Relaxed crystal structures

ScAl3N4 (Amm2), relaxed in r2SCANh:
{"group": "Amm2", "cell": {"a": 3.169, "b": 6.374, "c": 8.991}, "sites": [["Sc", "2a", 0, 0, 0], ["Al", "2a", 0, 0, 0.4984], ["Al", "4e", 0.5, 0.247, 0.2505], ["N", "2b", 0.5, 0, 0.1387], ["N", "2b", 0.5, 0, 0.6257], ["N", "4d", 0, 0.2365, 0.3684]]}

BiSc7Al24N32 (Cmm2), relaxed in r2SCANh:
{"group": "Cmm2", "cell": {"a": 12.689, "b": 12.86, "c": 9.023}, "sites": [["Bi", "2a", 0, 0, 0], ["Sc", "2b", 0, 0.5, 0.0099], ["Sc", "4c", 0.25, 0.25, 0.506], ["Sc", "4d", 0.2499, 0, 0.0076], ["Sc", "4e", 0, 0.2517, 0.5082], ["Al", "2a", 0, 0, 0.5078], ["Al", "2b", 0, 0.5, 0.5065], ["Al", "4c", 0.25, 0.25, 0.0069], ["Al", "4d", 0.2501, 0, 0.5072], ["Al", "4e", 0, 0.2553, 0.0055], ["Al", "8f", 0.1251, 0.3748, 0.758], ["Al", "8f", 0.1252, 0.3773, 0.2592], ["Al", "8f", 0.1257, 0.1254, 0.2629], ["Al", "8f", 0.1263, 0.1305, 0.7554], ["N", "4d", 0.1249, 0, 0.6355], ["N", "4d", 0.1319, 0, 0.1598], ["N", "4d", 0.374, 0, 0.147], ["N", "4d", 0.3748, 0, 0.6336], ["N", "4e", 0, 0.119, 0.3789], ["N", "4e", 0, 0.1496, 0.8631], ["N", "4e", 0, 0.3725, 0.876], ["N", "4e", 0, 0.3825, 0.3763], ["N", "8f", 0.1249, 0.2505, 0.1348], ["N", "8f", 0.1263, 0.2532, 0.6439], ["N", "8f", 0.2493, 0.3819, 0.3783], ["N", "8f", 0.2496, 0.1321, 0.8772]]}

Sc7Al24SbN32 (Cmm2), relaxed in r2SCANh:
{"group": "Cmm2", "cell": {"a": 12.641, "b": 12.8, "c": 9.006}, "sites": [["Sc", "2a", 0, 0, 0], ["Sc", "4c", 0.25, 0.25, 0.4971], ["Sc", "4d", 0.2578, 0, 0.9955], ["Sc", "4e", 0, 0.2482, 0.4999], ["Al", "2a", 0, 0, 0.4962], ["Al", "2b", 0, 0.5, 0.4977], ["Al", "4c", 0.25, 0.25, 0.9978], ["Al", "4d", 0.2505, 0, 0.496], ["Al", "4e", 0, 0.2443, 0.0009], ["Al", "8f", 0.1228, 0.3752, 0.2518], ["Al", "8f", 0.1249, 0.1264, 0.7495], ["Al", "8f", 0.126, 0.1223, 0.2481], ["Al", "8f", 0.1277, 0.3739, 0.7497], ["Sb", "2b", 0, 0.5, 0.9755], ["N", "4d", 0.1253, 0, 0.6238], ["N", "4d", 0.1289, 0, 0.1341], ["N", "4d", 0.375, 0, 0.6234], ["N", "4d", 0.3837, 0, 0.1424], ["N", "4e", 0, 0.1173, 0.3653], ["N", "4e", 0, 0.1297, 0.8673], ["N", "4e", 0, 0.3555, 0.8644], ["N", "4e", 0, 0.3803, 0.3715], ["N", "8f", 0.1249, 0.2499, 0.126], ["N", "8f", 0.1258, 0.2499, 0.6373], ["N", "8f", 0.2485, 0.133, 0.8684], ["N", "8f", 0.2491, 0.3823, 0.3661]]}

Sc7Al24SbN32 (Cm), no spin, relaxed in r2SCANh:
{"group": "Cm", "cell": {"a": 12.668, "b": 12.777, "c": 8.997, "beta": 90.55}, "sites": [["Sb", "2a", 0.9742, 0, 0.9876], ["Sc", "2a", 0.4989, 0, 0.0087], ["Sc", "4b", 0.25, 0.2477, 0.5068], ["Sc", "2a", 0.2435, 0, 0.0072], ["Sc", "2a", 0.7547, 0, 0.0054], ["Sc", "4b", -0.0003, 0.2512, 0.5096], ["Al", "2a", 0.0003, 0, 0.507], ["Al", "2a", 0.4996, 0, 0.5054], ["Al", "4b", 0.2503, 0.2498, 0.0069], ["Al", "2a", 0.2492, 0, 0.5029], ["Al", "2a", 0.7499, 0, 0.5071], ["Al", "4b", 0.0026, 0.2537, 0.0083], ["Al", "4b", 0.1254, 0.3734, 0.7586], ["Al", "4b", 0.8759, 0.3736, 0.7586], ["Al", "4b", 0.1248, 0.3772, 0.2587], ["Al", "4b", 0.8736, 0.3772, 0.2564], ["Al", "4b", 0.1198, 0.1237, 0.2544], ["Al", "4b", 0.8742, 0.1258, 0.2666], ["Al", "4b", 0.1302, 0.1279, 0.7565], ["Al", "4b", 0.8745, 0.1237, 0.7617], ["N", "2a", 0.1265, 0, 0.6346], ["N", "2a", 0.8761, 0, 0.6308], ["N", "2a", 0.1062, 0, 0.1314], ["N", "2a", 0.8725, 0, 0.1693], ["N", "2a", 0.371, 0, 0.1434], ["N", "2a", 0.6258, 0, 0.1456], ["N", "2a", 0.3746, 0, 0.6315], ["N", "2a", 0.625, 0, 0.634], ["N", "4b", 0.001, 0.1195, 0.38], ["N", "4b", 0.0094, 0.1391, 0.8758], ["N", "4b", 0.0009, 0.3694, 0.8762], ["N", "4b", -0.0012, 0.3821, 0.3752], ["N", "4b", 0.1258, 0.2506, 0.1349], ["N", "4b", 0.8762, 0.2492, 0.1342], ["N", "4b", 0.1266, 0.2505, 0.6451], ["N", "4b", 0.8752, 0.249, 0.6485], ["N", "4b", 0.2484, 0.3803, 0.3801], ["N", "4b", 0.7469, 0.3837, 0.3699], ["N", "4b", 0.2529, 0.1309, 0.8776], ["N", "4b", 0.7488, 0.1342, 0.8773]]}

LaSc7Al24N32 (Cmm2), relaxed in r2SCANh:
{"group": "Cmm2", "cell": {"a": 12.732, "b": 12.831, "c": 9.042}, "sites": [["La", "2a", 0, 0, 0], ["Sc", "2b", 0, 0.5, 0.0012], ["Sc", "4c", 0.25, 0.25, 0.4999], ["Sc", "4d", 0.2541, 0, 0.0006], ["Sc", "4e", 0, 0.2505, 0.4993], ["Al", "2a", 0, 0, 0.4974], ["Al", "2b", 0, 0.5, 0.4988], ["Al", "4c", 0.25, 0.25, 0.9978], ["Al", "4d", 0.251, 0, 0.4993], ["Al", "4e", 0, 0.2543, 0.9958], ["Al", "8f", 0.1244, 0.3769, 0.2519], ["Al", "8f", 0.125, 0.3745, 0.7494], ["Al", "8f", 0.126, 0.1302, 0.7464], ["Al", "8f", 0.1286, 0.1247, 0.2548], ["N", "4d", 0.1248, 0, 0.6258], ["N", "4d", 0.1398, 0, 0.1525], ["N", "4d", 0.3751, 0, 0.6258], ["N", "4d", 0.3769, 0, 0.1407], ["N", "4e", 0, 0.1183, 0.3667], ["N", "4e", 0, 0.1451, 0.8552], ["N", "4e", 0, 0.3716, 0.8673], ["N", "4e", 0, 0.3819, 0.3695], ["N", "8f", 0.1249, 0.2501, 0.1256], ["N", "8f", 0.1256, 0.2528, 0.6357], ["N", "8f", 0.2476, 0.3811, 0.372], ["N", "8f", 0.2494, 0.1319, 0.8681]]}

Sc7InAl24N32 (Cmm2), relaxed in r2SCANh:
{"group": "Cmm2", "cell": {"a": 12.668, "b": 12.757, "c": 9.01}, "sites": [["Sc", "2a", 0, 0, 0], ["Sc", "4c", 0.25, 0.25, 0.4999], ["Sc", "4d", 0.2505, 0, 0.0006], ["Sc", "4e", 0, 0.2496, 0.5], ["In", "2b", 0, 0.5, 0.0007], ["Al", "2a", 0, 0, 0.5018], ["Al", "2b", 0, 0.5, 0.5017], ["Al", "4c", 0.25, 0.25, 0.0018], ["Al", "4d", 0.2498, 0, 0.5015], ["Al", "4e", 0, 0.2494, 0.0014], ["Al", "8f", 0.1251, 0.1233, 0.7497], ["Al", "8f", 0.125, 0.1264, 0.2495], ["Al", "8f", 0.1255, 0.3732, 0.2505], ["Al", "8f", 0.1253, 0.3759, 0.7483], ["N", "4d", 0.1249, 0, 0.3742], ["N", "4d", 0.1253, 0, 0.8619], ["N", "4d", 0.3717, 0, 0.8564], ["N", "4d", 0.375, 0, 0.3743], ["N", "4e", 0, 0.1181, 0.6319], ["N", "4e", 0, 0.1315, 0.1315], ["N", "4e", 0, 0.3652, 0.135], ["N", "4e", 0, 0.3814, 0.6311], ["N", "8f", 0.125, 0.2496, 0.3616], ["N", "8f", 0.125, 0.2501, 0.8743], ["N", "8f", 0.2496, 0.1184, 0.6309], ["N", "8f", 0.2499, 0.3681, 0.1317]]}

YSc7Al24N32 (Cmm2), relaxed in r2SCANh:
{"group": "Cmm2", "cell": {"a": 12.708, "b": 12.793, "c": 9.017}, "sites": [["Y", "2a", 0, 0, 0], ["Sc", "2b", 0, 0.5, 0.0011], ["Sc", "4c", 0.25, 0.25, 0.5003], ["Sc", "4d", 0.2527, 0, 0.0005], ["Sc", "4e", 0, 0.2501, 0.4999], ["Al", "2a", 0, 0, 0.4982], ["Al", "2b", 0, 0.5, 0.499], ["Al", "4c", 0.25, 0.25, 0.9985], ["Al", "4d", 0.2505, 0, 0.4993], ["Al", "4e", 0, 0.2524, 0.9975], ["Al", "8f", 0.125, 0.374, 0.7502], ["Al", "8f", 0.1246, 0.3767, 0.2517], ["Al", "8f", 0.1255, 0.1285, 0.7487], ["Al", "8f", 0.127, 0.1241, 0.253], ["N", "4d", 0.1249, 0, 0.6262], ["N", "4d", 0.1331, 0, 0.1458], ["N", "4d", 0.3751, 0, 0.6262], ["N", "4d", 0.3762, 0, 0.1404], ["N", "4e", 0, 0.1182, 0.3679], ["N", "4e", 0, 0.139, 0.8618], ["N", "4e", 0, 0.37, 0.8682], ["N", "4e", 0, 0.3818, 0.3695], ["N", "8f", 0.125, 0.2502, 0.1262], ["N", "8f", 0.1253, 0.2515, 0.6374], ["N", "8f", 0.2488, 0.3815, 0.3707], ["N", "8f", 0.2497, 0.1319, 0.8685]]}

Sc7GaAl24N32 (Cmm2), relaxed in r2SCANh:
{"group": "Cmm2", "cell": {"a": 12.639, "b": 12.706, "c": 8.97}, "sites": [["Sc", "2a", 0, 0, 0], ["Sc", "4c", 0.25, 0.25, 0.4989], ["Sc", "4d", 0.2527, 0, 0.9994], ["Sc", "4e", 0, 0.2502, 0.4989], ["Ga", "2b", 0, 0.5, 0.9982], ["Al", "2a", 0, 0, 0.5009], ["Al", "2b", 0, 0.5, 0.5004], ["Al", "4c", 0.25, 0.25, 0.0006], ["Al", "4d", 0.2504, 0, 0.501], ["Al", "4e", 0, 0.2523, 0.9996], ["Al", "8f", 0.1235, 0.3771, 0.7505], ["Al", "8f", 0.1244, 0.3753, 0.2467], ["Al", "8f", 0.1253, 0.1236, 0.7496], ["Al", "8f", 0.1251, 0.127, 0.248], ["N", "4d", 0.1251, 0, 0.3733], ["N", "4d", 0.126, 0, 0.862], ["N", "4d", 0.3751, 0, 0.3732], ["N", "4d", 0.381, 0, 0.8656], ["N", "4e", 0, 0.1183, 0.6312], ["N", "4e", 0, 0.1336, 0.13], ["N", "4e", 0, 0.3749, 0.1243], ["N", "4e", 0, 0.3818, 0.6302], ["N", "8f", 0.125, 0.2503, 0.8735], ["N", "8f", 0.1246, 0.2513, 0.3591], ["N", "8f", 0.2491, 0.382, 0.632], ["N", "8f", 0.25, 0.1317, 0.1304]]}

LuSc7Al24N32 (Cmm2), relaxed in r2SCANh:
{"group": "Cmm2", "cell": {"a": 12.696, "b": 12.778, "c": 9.009}, "sites": [["Lu", "2a", 0, 0, 0], ["Sc", "2b", 0, 0.5, 0.0008], ["Sc", "4c", 0.25, 0.25, 0.5004], ["Sc", "4d", 0.2518, 0, 0.0002], ["Sc", "4e", 0, 0.2501, 0.5001], ["Al", "2a", 0, 0, 0.4984], ["Al", "2b", 0, 0.5, 0.4989], ["Al", "4c", 0.25, 0.25, 0.9986], ["Al", "4d", 0.2503, 0, 0.4991], ["Al", "4e", 0, 0.2515, 0.9981], ["Al", "8f", 0.1254, 0.1277, 0.7495], ["Al", "8f", 0.1249, 0.3738, 0.7504], ["Al", "8f", 0.1248, 0.3766, 0.2514], ["Al", "8f", 0.1262, 0.1239, 0.2522], ["N", "4d", 0.125, 0, 0.6261], ["N", "4d", 0.13, 0, 0.1431], ["N", "4d", 0.3751, 0, 0.6261], ["N", "4d", 0.3757, 0, 0.1398], ["N", "4e", 0, 0.1183, 0.3683], ["N", "4e", 0, 0.1363, 0.8646], ["N", "4e", 0, 0.3694, 0.8685], ["N", "4e", 0, 0.3818, 0.3693], ["N", "8f", 0.125, 0.2502, 0.1262], ["N", "8f", 0.1252, 0.2509, 0.638], ["N", "8f", 0.2493, 0.3815, 0.37], ["N", "8f", 0.2499, 0.1318, 0.8686]]}

BiSc7Al24N32 (Cm), no spin, relaxed in r2SCANh:
{"group": "Cm", "cell": {"a": 12.674, "b": 12.838, "c": 9.026, "beta": 90.7}, "sites": [["Bi", "2a", 0.9798, 0, 0.9925], ["Sc", "2a", 0.4977, 0, 0.0089], ["Sc", "4b", 0.2497, 0.2471, 0.5054], ["Sc", "2a", 0.245, 0, 0.0048], ["Sc", "2a", 0.7505, 0, 0.0108], ["Sc", "4b", 0.0003, 0.2521, 0.5082], ["Al", "2a", 0.0005, 0, 0.5073], ["Al", "2a", 0.4996, 0, 0.5055], ["Al", "4b", 0.2511, 0.2501, 0.0064], ["Al", "2a", 0.2494, 0, 0.5032], ["Al", "2a", 0.7494, 0, 0.5081], ["Al", "4b", 0.0021, 0.2551, 0.0056], ["Al", "4b", 0.1264, 0.3745, 0.7582], ["Al", "4b", 0.8761, 0.3748, 0.7574], ["Al", "4b", 0.1241, 0.3772, 0.2597], ["Al", "4b", 0.8734, 0.3774, 0.2564], ["Al", "4b", 0.1213, 0.1247, 0.2567], ["Al", "4b", 0.8723, 0.1259, 0.2677], ["Al", "4b", 0.1293, 0.13, 0.7545], ["Al", "4b", 0.8752, 0.1293, 0.7561], ["N", "2a", 0.1266, 0, 0.6343], ["N", "2a", 0.8765, 0, 0.6344], ["N", "2a", 0.1151, 0, 0.1407], ["N", "2a", 0.8616, 0, 0.176], ["N", "2a", 0.3703, 0, 0.1436], ["N", "2a", 0.6237, 0, 0.147], ["N", "2a", 0.3747, 0, 0.6313], ["N", "2a", 0.6252, 0, 0.634], ["N", "4b", 0.0007, 0.1195, 0.3798], ["N", "4b", 0.0069, 0.1473, 0.8654], ["N", "4b", 0.0015, 0.3718, 0.8754], ["N", "4b", -0.0015, 0.3826, 0.3751], ["N", "4b", 0.1258, 0.2509, 0.1341], ["N", "4b", 0.8762, 0.2497, 0.1345], ["N", "4b", 0.1276, 0.2528, 0.6436], ["N", "4b", 0.875, 0.2524, 0.6447], ["N", "4b", 0.247, 0.3798, 0.3825], ["N", "4b", 0.7477, 0.3838, 0.3711], ["N", "4b", 0.2525, 0.1319, 0.8765], ["N", "4b", 0.752, 0.1325, 0.8776]]}
